Relaxed surfaces of CrTiTaO6 (P42nm)

Miller indices refer to the conventional cell with roughly a = 4.7 Å, c = 9.1 Å. A slab's termination, or an adsorbate's site, needn't be the most stable one. Unless it was free, the lattice is the bulk crystal's, which may come from another functional.

A (110) slab with OH added as an adsorbate (12 Cr, 1 H, 73 O, 12 Ta and 12 Ti atoms, net moment 1 μB), relaxed in r2SCAN+U with the first 36 atoms held:
110
Lattice="9.0053 0 0 0 13.0971 0 0 0 24.0479" pbc="T T F"
O 8.98 3.272 6.2
O 8.981 9.821 6.201
O 2.983 3.274 6.274
O 6.013 3.275 6.266
O 2.984 9.822 6.274
O 6.013 9.824 6.268
O 7.456 1.228 7.324
Ta 1.469 3.275 7.347
Ti 7.429 3.273 7.276
O 4.488 5.32 7.35
O 7.458 5.321 7.323
O 7.455 7.775 7.323
Ta 1.471 9.824 7.348
Ti 7.431 9.822 7.277
O 7.457 11.871 7.323
O 1.533 1.212 7.364
O 4.489 1.227 7.35
O 1.532 5.336 7.362
O 1.532 7.761 7.364
O 4.489 7.776 7.351
O 1.531 11.885 7.362
O 4.488 11.868 7.351
Cr 9.001 0 7.539
Cr 4.49 3.274 7.462
Cr 9.001 6.549 7.539
Cr 4.49 9.822 7.463
Ti 2.967 0.001 7.632
Ti 2.966 6.55 7.631
Ta 5.994 6.546 7.653
Ta 5.994 13.096 7.653
O 0.039 3.274 8.789
O 2.959 3.273 8.84
O 6.044 3.274 8.804
O 0.038 9.823 8.789
O 2.958 9.822 8.84
O 6.046 9.823 8.806
O 3.002 6.556 9.472
O 6.008 6.555 9.506
O 8.999 6.564 9.481
O 2.99 13.091 9.466
O 6.011 13.092 9.5
O 9.004 13.086 9.477
Cr 0.018 9.823 10.748
Ti 3 9.832 10.736
Ta 1.463 0.006 10.822
Ti 7.575 0.01 10.804
O 1.523 1.948 10.785
O 7.491 1.927 10.778
O 4.51 1.976 10.773
Cr 0.016 3.279 10.774
Ti 2.984 3.276 10.769
Ta 6.002 3.263 10.771
O 1.521 4.615 10.767
O 4.511 4.578 10.764
O 7.492 4.64 10.764
Cr 4.494 6.55 10.772
Ti 7.552 6.528 10.774
Ta 1.483 6.551 10.777
O 1.53 8.502 10.787
O 4.506 8.522 10.761
O 7.488 8.473 10.788
Ta 6.021 9.819 10.764
O 1.535 11.135 10.797
O 4.505 11.113 10.761
O 7.485 11.157 10.79
Cr 4.491 13.09 10.758
O 6.005 6.55 12.043
O 5.997 13.086 12.029
O 3.006 6.553 12.078
O 8.999 6.555 12.072
O 3.02 13.086 12.068
O 8.984 13.086 12.052
O 2.964 3.296 12.7
O 6.048 3.304 12.735
O 0.039 3.308 12.756
O 0.034 9.816 12.766
O 3.024 9.802 12.751
O 5.973 9.809 12.765
Ti 2.969 0.014 13.922
Ti 2.962 6.543 13.92
Ta 6.001 6.543 13.895
Ta 6.007 13.09 13.889
Cr 0.002 6.568 14.012
O 1.579 1.231 14.137
Cr 4.491 3.28 14.077
Ta 1.48 9.855 14.131
O 4.49 1.223 14.186
O 7.409 1.244 14.194
Ta 1.477 3.26 14.192
O 4.488 5.333 14.186
O 7.469 5.344 14.245
O 1.53 5.353 14.196
O 1.546 7.785 14.181
O 4.501 7.787 14.239
O 7.455 7.803 14.197
Cr 4.494 9.819 14.203
Ti 7.459 9.843 14.213
O 1.587 11.843 14.163
O 4.494 11.843 14.239
O 7.414 11.817 14.188
Cr 0.001 0.003 14.292
Ti 7.429 3.263 14.267
O 5.949 9.797 15.242
O 8.985 3.243 15.342
O 2.989 3.306 15.265
O 6.011 3.308 15.273
O 3.061 9.796 15.255
O 8.981 9.807 15.286
O 0.019 0.01 16.122
H 8.985 0.912 16.463

A (110) slab (12 Cr, 72 O, 12 Ta and 12 Ti atoms), relaxed in r2SCAN+U with the first 36 atoms held:
108
Lattice="9.0053 0 0 0 13.0971 0 0 0 24.0479" pbc="T T F"
O 8.98 3.272 6.2
O 8.981 9.821 6.201
O 2.983 3.274 6.274
O 6.013 3.275 6.266
O 2.984 9.822 6.274
O 6.013 9.824 6.268
O 7.456 1.228 7.324
Ta 1.469 3.275 7.347
Ti 7.429 3.273 7.276
O 4.488 5.32 7.35
O 7.458 5.321 7.323
O 7.455 7.775 7.323
Ta 1.471 9.824 7.348
Ti 7.431 9.822 7.277
O 7.457 11.871 7.323
O 1.533 1.212 7.364
O 4.489 1.227 7.35
O 1.532 5.336 7.362
O 1.532 7.761 7.364
O 4.489 7.776 7.351
O 1.531 11.885 7.362
O 4.488 11.868 7.351
Cr 9.001 0 7.539
Cr 4.49 3.274 7.462
Cr 9.001 6.549 7.539
Cr 4.49 9.822 7.463
Ti 2.967 0.001 7.632
Ti 2.966 6.55 7.631
Ta 5.994 6.546 7.653
Ta 5.994 13.096 7.653
O 0.039 3.274 8.789
O 2.959 3.273 8.84
O 6.044 3.274 8.804
O 0.038 9.823 8.789
O 2.958 9.822 8.84
O 6.046 9.823 8.806
O 3.002 6.554 9.472
O 6.008 6.553 9.506
O 8.998 6.562 9.48
O 0 13.082 9.456
O 3.001 13.088 9.465
O 6.001 13.089 9.499
Cr 0.019 9.823 10.75
Ti 3.001 9.832 10.733
Ta 1.458 0.004 10.804
Ti 7.58 0.013 10.791
O 1.526 1.947 10.775
O 7.492 1.929 10.767
O 4.509 1.974 10.775
Cr 0.017 3.273 10.778
Ti 2.983 3.272 10.772
Ta 6.002 3.26 10.773
O 1.521 4.612 10.776
O 4.512 4.576 10.774
O 7.493 4.637 10.774
Ta 1.483 6.549 10.777
Cr 4.493 6.55 10.772
Ti 7.552 6.525 10.774
O 1.532 8.501 10.792
O 4.506 8.523 10.767
O 7.487 8.473 10.793
Ta 6.025 9.822 10.764
O 1.538 11.131 10.794
O 4.504 11.112 10.77
O 7.485 11.152 10.787
Cr 4.491 13.09 10.769
O 6.005 6.553 12.04
O 6.011 13.089 12.04
O 8.981 13.089 12.007
O 3.005 6.555 12.076
O 8.998 6.557 12.07
O 3.003 13.087 12.078
O 2.959 3.275 12.707
O 6.054 3.276 12.742
O 0.043 3.268 12.766
O 0.037 9.833 12.777
O 3.017 9.814 12.763
O 5.979 9.819 12.776
Ti 2.97 0.007 13.931
Ti 2.96 6.534 13.916
Ta 6.001 6.542 13.891
Ta 6 13.091 13.901
Cr 0.001 6.562 14.009
Cr 4.489 3.28 14.081
Ta 1.484 9.846 14.137
O 4.486 1.219 14.207
Ta 1.476 3.247 14.207
O 1.529 5.348 14.18
O 4.488 5.331 14.17
O 7.467 5.34 14.23
O 1.543 7.781 14.186
O 4.499 7.782 14.235
O 7.457 7.799 14.201
Cr 4.492 9.811 14.214
Ti 7.45 9.837 14.224
O 1.605 1.223 14.256
O 7.376 1.236 14.319
Ti 7.421 3.255 14.287
O 1.61 11.83 14.264
O 4.494 11.84 14.264
O 7.384 11.809 14.289
Cr 9 13.08 14.321
O 2.994 3.338 15.275
O 6 3.339 15.286
O 3.065 9.769 15.271
O 5.944 9.769 15.259
O 8.979 9.807 15.301
O 8.982 3.28 15.351

A (110) slab with O added as an adsorbate (12 Cr, 73 O, 12 Ta and 12 Ti atoms), relaxed in r2SCAN+U with the first 36 atoms held:
109
Lattice="9.0053 0 0 0 13.0971 0 0 0 24.0479" pbc="T T F"
O 8.98 3.272 6.2
O 8.981 9.821 6.201
O 2.983 3.274 6.274
O 6.013 3.275 6.266
O 2.984 9.822 6.274
O 6.013 9.824 6.268
O 7.456 1.228 7.324
Ta 1.469 3.275 7.347
Ti 7.429 3.273 7.276
O 4.488 5.32 7.35
O 7.458 5.321 7.323
O 7.455 7.775 7.323
Ta 1.471 9.824 7.348
Ti 7.431 9.822 7.277
O 7.457 11.871 7.323
O 1.533 1.212 7.364
O 4.489 1.227 7.35
O 1.532 5.336 7.362
O 1.532 7.761 7.364
O 4.489 7.776 7.351
O 1.531 11.885 7.362
O 4.488 11.868 7.351
Cr 9.001 0 7.539
Cr 4.49 3.274 7.462
Cr 9.001 6.549 7.539
Cr 4.49 9.822 7.463
Ti 2.967 0.001 7.632
Ti 2.966 6.55 7.631
Ta 5.994 6.546 7.653
Ta 5.994 13.096 7.653
O 0.039 3.274 8.789
O 2.959 3.273 8.84
O 6.044 3.274 8.804
O 0.038 9.823 8.789
O 2.958 9.822 8.84
O 6.046 9.823 8.806
O 3.021 0.025 9.46
O 6.009 0.028 9.513
O 8.955 0.032 9.458
O 3 6.564 9.476
O 6.003 6.564 9.507
O 9.001 6.568 9.486
Ta 1.424 0.003 10.676
Cr 0.014 3.295 10.723
Ti 2.981 3.295 10.728
O 1.52 4.616 10.744
O 4.499 4.589 10.744
O 7.487 4.645 10.742
O 1.512 11.153 10.713
Cr 4.5 0.015 10.809
O 1.531 1.969 10.796
O 4.494 2.01 10.812
O 7.49 1.961 10.808
Ta 6.014 3.285 10.757
Ta 1.482 6.571 10.788
Cr 4.491 6.558 10.781
Ti 7.55 6.573 10.78
O 1.523 8.502 10.799
O 4.507 8.533 10.796
O 7.49 8.473 10.789
Cr 0.011 9.842 10.77
Ta 6.001 9.836 10.776
Ti 2.981 9.857 10.777
O 4.517 11.132 10.756
O 7.483 11.189 10.779
Ti 7.442 13.095 10.933
O 0.024 13.049 12.037
O 2.96 13.006 12.004
O 5.991 0.044 12.113
O 3.002 6.528 12.094
O 6.007 6.544 12.053
O 8.996 6.533 12.088
O 0.021 3.4 12.739
O 2.942 3.419 12.747
O 2.966 9.894 12.706
O 6.055 9.862 12.749
O 6.036 3.407 12.752
O 0.04 9.874 12.757
O 4.33 1.316 13.837
O 7.617 1.335 13.8
Ti 3 13.052 13.82
Ti 2.969 6.559 13.94
Ta 5.999 6.593 13.909
Cr 0.022 0.028 13.953
Cr 4.494 3.267 14.041
Ti 7.662 3.292 13.985
Cr 0 6.549 14.039
O 1.556 1.248 14.089
Cr 4.496 9.891 14.087
Ta 6.004 0.255 14.162
Ta 1.606 3.256 14.234
O 1.535 7.769 14.166
O 4.484 7.799 14.175
O 7.468 7.787 14.227
Ta 1.462 9.864 14.202
O 1.518 11.9 14.213
O 1.546 5.339 14.274
O 4.528 5.325 14.297
O 7.428 5.296 14.282
Ti 7.419 9.933 14.276
O 4.538 11.972 14.27
O 7.423 11.989 14.321
O 6.026 2.77 15.286
O 3.045 3.231 15.347
O 8.985 3.244 15.26
O 2.986 9.842 15.263
O 6.013 9.838 15.285
O 8.969 9.841 15.344
O 5.993 1.401 15.753

A (110) slab with O added as an adsorbate (12 Cr, 73 O, 12 Ta and 12 Ti atoms, net moment 2 μB), relaxed in r2SCAN+U with the first 36 atoms held:
109
Lattice="9.0053 0 0 0 13.0971 0 0 0 24.0479" pbc="T T F"
O 8.98 3.272 6.2
O 8.981 9.821 6.201
O 2.983 3.274 6.274
O 6.013 3.275 6.266
O 2.984 9.822 6.274
O 6.013 9.824 6.268
O 7.456 1.228 7.324
Ta 1.469 3.275 7.347
Ti 7.429 3.273 7.276
O 4.488 5.32 7.35
O 7.458 5.321 7.323
O 7.455 7.775 7.323
Ta 1.471 9.824 7.348
Ti 7.431 9.822 7.277
O 7.457 11.871 7.323
O 1.533 1.212 7.364
O 4.489 1.227 7.35
O 1.532 5.336 7.362
O 1.532 7.761 7.364
O 4.489 7.776 7.351
O 1.531 11.885 7.362
O 4.488 11.868 7.351
Cr 9.001 0 7.539
Cr 4.49 3.274 7.462
Cr 9.001 6.549 7.539
Cr 4.49 9.822 7.463
Ti 2.967 0.001 7.632
Ti 2.966 6.55 7.631
Ta 5.994 6.546 7.653
Ta 5.994 13.096 7.653
O 0.039 3.274 8.789
O 2.959 3.273 8.84
O 6.044 3.274 8.804
O 0.038 9.823 8.789
O 2.958 9.822 8.84
O 6.046 9.823 8.806
O 3.001 -0.001 9.468
O 5.998 -0.001 9.501
O 9.004 -0.001 9.458
O 3.006 6.548 9.475
O 6.005 6.548 9.508
O 8.998 6.549 9.482
Ta 1.443 0.002 10.801
Cr 4.489 -0.001 10.761
O 1.53 1.949 10.775
O 7.489 1.928 10.763
O 4.509 1.974 10.774
Cr 0.018 3.275 10.772
Ti 2.989 3.268 10.758
Ta 6.018 3.263 10.766
O 1.529 4.607 10.778
O 4.51 4.571 10.788
O 7.488 4.634 10.777
Ta 1.482 6.549 10.774
Cr 4.494 6.547 10.778
Ti 7.551 6.547 10.776
O 1.528 8.49 10.778
O 4.51 8.524 10.789
O 7.487 8.462 10.779
Cr 0.017 9.822 10.772
Ti 2.985 9.833 10.759
Ta 6.015 9.828 10.767
O 1.53 11.148 10.776
O 4.508 11.122 10.774
O 7.489 11.168 10.764
Ti 7.586 13.093 10.786
O 6.01 -0.001 12.048
O 8.977 -0.001 12.008
O 3.002 0 12.091
O 3.004 6.549 12.084
O 6.006 6.547 12.05
O 9 6.548 12.076
O 2.951 3.244 12.718
O 6.058 3.246 12.747
O 2.951 9.851 12.719
O 6.059 9.854 12.748
O 0.037 3.292 12.76
O 0.038 9.807 12.761
Ti 2.959 0.004 13.907
Ta 5.994 6.545 13.901
Ti 2.974 6.552 13.92
Ta 6.017 13.094 13.886
Cr 9.004 6.549 14.015
Cr 4.495 3.26 14.079
Cr 4.495 9.838 14.08
O 1.466 1.185 14.217
O 4.505 1.216 14.183
Ta 1.472 3.284 14.191
O 1.538 5.336 14.2
O 4.49 5.316 14.202
O 7.459 5.321 14.235
O 1.537 7.763 14.199
O 4.493 7.781 14.201
O 7.456 7.776 14.233
Ta 1.472 9.817 14.191
O 1.468 11.912 14.221
O 4.502 11.881 14.184
O 7.529 1.196 14.263
Ti 7.446 3.277 14.264
Ti 7.446 9.818 14.263
O 7.531 11.899 14.263
Cr 0.006 0 14.64
O 2.986 3.24 15.268
O 6.023 3.248 15.271
O 8.985 3.277 15.346
O 8.985 9.818 15.346
O 2.987 9.857 15.268
O 6.022 9.853 15.271
O 0.025 0.001 16.181

A (110) slab with O2H added as an adsorbate (12 Cr, 1 H, 74 O, 12 Ta and 12 Ti atoms, net moment 0.9 μB), relaxed in r2SCAN+U with the first 36 atoms held:
111
Lattice="9.0053 0 0 0 13.0971 0 0 0 24.0479" pbc="T T F"
O 8.98 3.272 6.2
O 8.981 9.821 6.201
O 2.983 3.274 6.274
O 6.013 3.275 6.266
O 2.984 9.822 6.274
O 6.013 9.824 6.268
O 7.456 1.228 7.324
Ta 1.469 3.275 7.347
Ti 7.429 3.273 7.276
O 4.488 5.32 7.35
O 7.458 5.321 7.323
O 7.455 7.775 7.323
Ta 1.471 9.824 7.348
Ti 7.431 9.822 7.277
O 7.457 11.871 7.323
O 1.533 1.212 7.364
O 4.489 1.227 7.35
O 1.532 5.336 7.362
O 1.532 7.761 7.364
O 4.489 7.776 7.351
O 1.531 11.885 7.362
O 4.488 11.868 7.351
Cr 9.001 0 7.539
Cr 4.49 3.274 7.462
Cr 9.001 6.549 7.539
Cr 4.49 9.822 7.463
Ti 2.967 0.001 7.632
Ti 2.966 6.55 7.631
Ta 5.994 6.546 7.653
Ta 5.994 13.096 7.653
O 0.039 3.274 8.789
O 2.959 3.273 8.84
O 6.044 3.274 8.804
O 0.038 9.823 8.789
O 2.958 9.822 8.84
O 6.046 9.823 8.806
O 2.993 0 9.468
O 6.011 -0.001 9.501
O 8.999 0 9.479
O 3.005 6.548 9.472
O 6.005 6.548 9.505
O 8.997 6.549 9.478
Ta 1.47 0.002 10.797
O 1.524 1.947 10.783
O 7.489 1.922 10.778
O 4.509 1.977 10.771
Cr 0.017 3.277 10.774
Ti 2.988 3.275 10.772
Ta 6.014 3.269 10.774
O 1.524 4.606 10.772
O 4.51 4.574 10.771
O 7.489 4.632 10.771
Ta 1.482 6.55 10.773
Cr 4.494 6.547 10.774
Ti 7.552 6.546 10.773
O 1.523 8.491 10.773
O 4.51 8.521 10.773
O 7.489 8.463 10.773
Cr 0.016 9.821 10.775
Ti 2.986 9.827 10.774
Ta 6.011 9.821 10.775
O 4.509 11.118 10.77
O 1.524 11.15 10.781
O 7.489 11.174 10.777
Cr 4.492 13.096 10.758
Ti 7.563 13.092 10.787
O 6.006 6.546 12.043
O 5.999 13.095 12.026
O 3.003 6.548 12.075
O 8.997 6.547 12.068
O 3.015 13.096 12.061
O 8.99 13.095 12.07
O 2.964 3.287 12.712
O 6.04 3.286 12.746
O 2.964 9.812 12.712
O 6.042 9.816 12.746
O 0.036 3.293 12.76
O 0.039 9.809 12.76
Ti 2.968 0.004 13.905
Ta 5.996 6.545 13.896
Ti 2.966 6.554 13.917
Ta 5.992 13.094 13.879
Cr 9.003 6.55 14.008
Cr 9.003 0.003 14.111
O 1.552 1.225 14.142
Cr 4.49 3.277 14.094
Cr 4.489 9.821 14.092
O 4.489 1.231 14.196
O 7.433 1.237 14.2
Ta 1.474 3.273 14.191
O 1.533 5.338 14.195
O 4.488 5.323 14.207
O 7.46 5.322 14.234
O 1.532 7.762 14.19
O 4.491 7.775 14.202
O 7.457 7.776 14.23
Ta 1.473 9.832 14.194
O 1.553 11.878 14.154
O 4.487 11.866 14.197
O 7.437 11.861 14.207
Ti 7.429 3.269 14.268
Ti 7.427 9.826 14.271
O 8.984 3.25 15.345
O 2.984 3.275 15.281
O 6.013 3.284 15.285
O 2.983 9.816 15.281
O 6.012 9.815 15.288
O 8.983 9.841 15.347
O 8.897 0.021 16.163
O 1.092 0.025 16.75
H 0.877 0.046 17.7

A (110) slab with O2H added as an adsorbate (12 Cr, 1 H, 74 O, 12 Ta and 12 Ti atoms, net moment 0.9 μB), relaxed in r2SCAN+U with the first 36 atoms held:
111
Lattice="9.0053 0 0 0 13.0971 0 0 0 24.0479" pbc="T T F"
O 8.98 3.272 6.2
O 8.981 9.821 6.201
O 2.983 3.274 6.274
O 6.013 3.275 6.266
O 2.984 9.822 6.274
O 6.013 9.824 6.268
O 7.456 1.228 7.324
Ta 1.469 3.275 7.347
Ti 7.429 3.273 7.276
O 4.488 5.32 7.35
O 7.458 5.321 7.323
O 7.455 7.775 7.323
Ta 1.471 9.824 7.348
Ti 7.431 9.822 7.277
O 7.457 11.871 7.323
O 1.533 1.212 7.364
O 4.489 1.227 7.35
O 1.532 5.336 7.362
O 1.532 7.761 7.364
O 4.489 7.776 7.351
O 1.531 11.885 7.362
O 4.488 11.868 7.351
Cr 9.001 0 7.539
Cr 4.49 3.274 7.462
Cr 9.001 6.549 7.539
Cr 4.49 9.822 7.463
Ti 2.967 0.001 7.632
Ti 2.966 6.55 7.631
Ta 5.994 6.546 7.653
Ta 5.994 13.096 7.653
O 0.039 3.274 8.789
O 2.959 3.273 8.84
O 6.044 3.274 8.804
O 0.038 9.823 8.789
O 2.958 9.822 8.84
O 6.046 9.823 8.806
O 2.991 -0.001 9.467
O 9 -0.001 9.481
O 3.005 6.548 9.472
O 6.005 6.547 9.505
O 8.997 6.548 9.478
O 6.012 13.096 9.5
Ta 1.467 0.001 10.802
O 1.524 1.947 10.782
O 7.49 1.922 10.777
O 4.509 1.977 10.769
Cr 0.017 3.276 10.774
Ti 2.988 3.274 10.772
Ta 6.013 3.27 10.775
O 1.524 4.606 10.771
O 4.51 4.574 10.772
O 7.489 4.633 10.77
Ta 1.481 6.549 10.773
Cr 4.494 6.547 10.774
Ti 7.552 6.546 10.773
O 1.524 8.49 10.771
O 4.511 8.521 10.772
O 7.489 8.463 10.771
Cr 0.016 9.82 10.774
Ti 2.987 9.826 10.774
Ta 6.012 9.821 10.775
O 1.524 11.149 10.783
O 4.509 11.118 10.77
O 7.49 11.173 10.779
Cr 4.491 13.096 10.754
Ti 7.564 13.094 10.791
O 5.997 -0.001 12.022
O 6.007 6.548 12.043
O 3.018 -0.001 12.059
O 8.99 -0.001 12.077
O 3.003 6.548 12.076
O 8.997 6.548 12.069
O 2.964 3.284 12.71
O 6.042 3.283 12.744
O 2.965 9.809 12.711
O 6.041 9.812 12.747
O 0.036 3.292 12.758
O 0.037 9.804 12.758
Ti 2.974 0 13.9
Ti 2.966 6.549 13.917
Ta 5.997 6.546 13.896
Ta 5.995 13.095 13.875
Cr 9.002 6.548 14.008
Cr 0.007 -0.001 14.141
O 1.551 1.22 14.138
Cr 4.489 3.275 14.089
Cr 4.488 9.82 14.092
O 1.552 11.875 14.14
O 4.489 1.229 14.193
O 7.435 1.235 14.196
Ta 1.474 3.27 14.19
O 1.532 5.336 14.194
O 4.489 5.322 14.204
O 7.459 5.321 14.234
O 1.532 7.76 14.194
O 4.49 7.773 14.206
O 7.457 7.775 14.235
Ta 1.471 9.826 14.19
O 4.488 11.865 14.193
O 7.436 11.86 14.197
Ti 7.428 3.267 14.269
Ti 7.426 9.827 14.269
O 8.984 3.245 15.345
O 2.981 3.274 15.28
O 6.014 3.28 15.286
O 2.981 9.824 15.278
O 6.012 9.818 15.288
O 8.982 9.848 15.344
O 8.96 0.004 16.099
O 1.168 0.004 16.675
H 0.958 0.016 17.627

A (110) slab with OH added as an adsorbate (12 Cr, 1 H, 73 O, 12 Ta and 12 Ti atoms, net moment 1 μB), relaxed in r2SCAN+U with the first 36 atoms held:
110
Lattice="9.0053 0 0 0 13.0971 0 0 0 24.0479" pbc="T T F"
O 8.98 3.272 6.2
O 8.981 9.821 6.201
O 2.983 3.274 6.274
O 6.013 3.275 6.266
O 2.984 9.822 6.274
O 6.013 9.824 6.268
O 7.456 1.228 7.324
Ta 1.469 3.275 7.347
Ti 7.429 3.273 7.276
O 4.488 5.32 7.35
O 7.458 5.321 7.323
O 7.455 7.775 7.323
Ta 1.471 9.824 7.348
Ti 7.431 9.822 7.277
O 7.457 11.871 7.323
O 1.533 1.212 7.364
O 4.489 1.227 7.35
O 1.532 5.336 7.362
O 1.532 7.761 7.364
O 4.489 7.776 7.351
O 1.531 11.885 7.362
O 4.488 11.868 7.351
Cr 9.001 0 7.539
Cr 4.49 3.274 7.462
Cr 9.001 6.549 7.539
Cr 4.49 9.822 7.463
Ti 2.967 0.001 7.632
Ti 2.966 6.55 7.631
Ta 5.994 6.546 7.653
Ta 5.994 13.096 7.653
O 0.039 3.274 8.789
O 2.959 3.273 8.84
O 6.044 3.274 8.804
O 0.038 9.823 8.789
O 2.958 9.822 8.84
O 6.046 9.823 8.806
O 2.99 0 9.478
O 3.002 6.56 9.473
O 6.007 6.56 9.506
O 8.998 6.571 9.483
O 0.017 13.091 9.475
O 6.012 13.095 9.497
Ti 7.627 0.009 10.693
Cr 0.02 9.828 10.741
Ti 2.999 9.84 10.73
O 7.49 1.931 10.773
O 1.517 1.956 10.8
O 4.511 1.983 10.785
Cr 0.014 3.278 10.762
Ti 2.979 3.28 10.765
Ta 6.001 3.262 10.769
O 1.519 4.619 10.758
O 4.511 4.581 10.756
O 7.493 4.645 10.754
Ti 7.55 6.526 10.777
Ta 1.482 6.555 10.778
Cr 4.493 6.552 10.773
O 1.533 8.504 10.793
O 4.507 8.525 10.77
O 7.485 8.473 10.796
Ta 6.025 9.824 10.763
O 1.529 11.134 10.802
O 4.504 11.11 10.757
O 7.491 11.154 10.771
Cr 4.497 13.091 10.784
Ta 1.601 0.01 10.938
O 6.002 6.542 12.049
O 6.032 13.062 11.997
O 3.005 6.553 12.083
O 9.001 6.553 12.078
O 3.046 13.085 12.112
O 8.982 13.073 12.059
O 0.027 3.324 12.748
O 2.962 3.343 12.701
O 6.058 3.336 12.738
O 0.034 9.828 12.767
O 3.02 9.814 12.76
O 5.979 9.832 12.771
Ta 5.981 13.086 13.834
Ta 6 6.543 13.9
Ti 2.962 6.557 13.923
Cr 0.005 6.571 14.02
Cr 8.994 13.095 13.983
O 1.478 1.238 14.055
O 4.555 1.26 14.079
Cr 4.494 3.284 14.062
Ta 1.496 9.875 14.118
O 7.453 1.217 14.2
Ta 1.462 3.256 14.161
O 4.482 5.342 14.222
O 1.544 5.355 14.218
O 1.546 7.797 14.188
O 4.507 7.8 14.244
O 7.456 7.807 14.191
Cr 4.513 9.835 14.212
Ti 7.482 9.845 14.206
O 7.472 11.841 14.203
O 1.518 11.87 14.2
Ti 7.43 3.261 14.265
O 7.467 5.349 14.263
O 4.535 11.85 14.258
Ti 2.982 0.069 14.421
O 5.967 9.814 15.245
O 2.98 3.185 15.265
O 6.01 3.279 15.272
O 8.985 3.276 15.33
O 3.065 9.838 15.257
O 8.987 9.803 15.289
O 3.008 0.37 16.176
H 3.064 1.31 16.427

A (110) slab with O added as an adsorbate (12 Cr, 73 O, 12 Ta and 12 Ti atoms), relaxed in r2SCAN+U with the first 36 atoms held:
109
Lattice="9.0053 0 0 0 13.0971 0 0 0 24.0479" pbc="T T F"
O 8.98 3.272 6.2
O 8.981 9.821 6.201
O 2.983 3.274 6.274
O 6.013 3.275 6.266
O 2.984 9.822 6.274
O 6.013 9.824 6.268
O 7.456 1.228 7.324
Ta 1.469 3.275 7.347
Ti 7.429 3.273 7.276
O 4.488 5.32 7.35
O 7.458 5.321 7.323
O 7.455 7.775 7.323
Ta 1.471 9.824 7.348
Ti 7.431 9.822 7.277
O 7.457 11.871 7.323
O 1.533 1.212 7.364
O 4.489 1.227 7.35
O 1.532 5.336 7.362
O 1.532 7.761 7.364
O 4.489 7.776 7.351
O 1.531 11.885 7.362
O 4.488 11.868 7.351
Cr 9.001 0 7.539
Cr 4.49 3.274 7.462
Cr 9.001 6.549 7.539
Cr 4.49 9.822 7.463
Ti 2.967 0.001 7.632
Ti 2.966 6.55 7.631
Ta 5.994 6.546 7.653
Ta 5.994 13.096 7.653
O 0.039 3.274 8.789
O 2.959 3.273 8.84
O 6.044 3.274 8.804
O 0.038 9.823 8.789
O 2.958 9.822 8.84
O 6.046 9.823 8.806
O 0.002 -0.001 9.477
O 2.986 -0.001 9.47
O 6.026 -0.001 9.495
O 3 6.548 9.471
O 6.011 6.548 9.505
O 9.002 6.549 9.484
Cr 0.018 3.273 10.742
Ti 2.996 3.262 10.735
Cr 0.017 9.823 10.743
Ti 2.993 9.835 10.738
Ti 7.632 13.095 10.712
Cr 4.502 -0.001 10.772
O 7.492 1.944 10.784
O 1.524 1.966 10.807
O 4.508 1.989 10.757
Ta 6.013 3.265 10.766
O 1.529 4.603 10.783
O 4.507 4.576 10.757
O 7.489 4.633 10.782
Ta 1.489 6.548 10.785
Cr 4.494 6.547 10.771
Ti 7.555 6.548 10.779
O 1.529 8.493 10.783
O 4.508 8.519 10.758
O 7.489 8.464 10.782
Ta 6.01 9.829 10.766
O 1.524 11.13 10.807
O 4.508 11.107 10.758
O 7.491 11.152 10.785
Ta 1.612 0 10.959
O 6.023 0 12.003
O 6.001 6.548 12.042
O 3.065 0 12.076
O 8.988 -0.001 12.074
O 3.011 6.548 12.081
O 9.004 6.548 12.077
O 3.016 3.301 12.742
O 3.018 9.794 12.742
O 0.023 3.294 12.766
O 5.984 3.295 12.762
O 0.025 9.803 12.766
O 5.987 9.801 12.763
Ta 5.973 -0.001 13.849
Ti 2.959 6.549 13.928
Ta 6.009 6.548 13.894
Cr 9.004 0 14.009
Cr 0.02 6.548 14.02
Ta 1.51 3.197 14.112
Ta 1.509 9.901 14.113
O 7.478 1.247 14.207
O 1.472 1.255 14.173
O 4.608 1.277 14.248
Ti 7.512 3.249 14.207
Cr 4.543 3.27 14.209
O 1.559 5.324 14.194
O 4.51 5.317 14.241
O 7.472 5.317 14.204
O 1.56 7.772 14.193
O 4.51 7.78 14.241
O 7.472 7.78 14.204
Cr 4.542 9.827 14.209
Ti 7.51 9.846 14.207
O 1.473 11.842 14.173
O 4.607 11.819 14.247
O 7.479 11.85 14.209
Ti 3.006 0.001 14.685
O 3.08 3.254 15.237
O 5.986 3.317 15.24
O 3.08 9.843 15.237
O 5.986 9.782 15.241
O 8.993 3.325 15.286
O 8.994 9.771 15.286
O 2.953 0 16.29
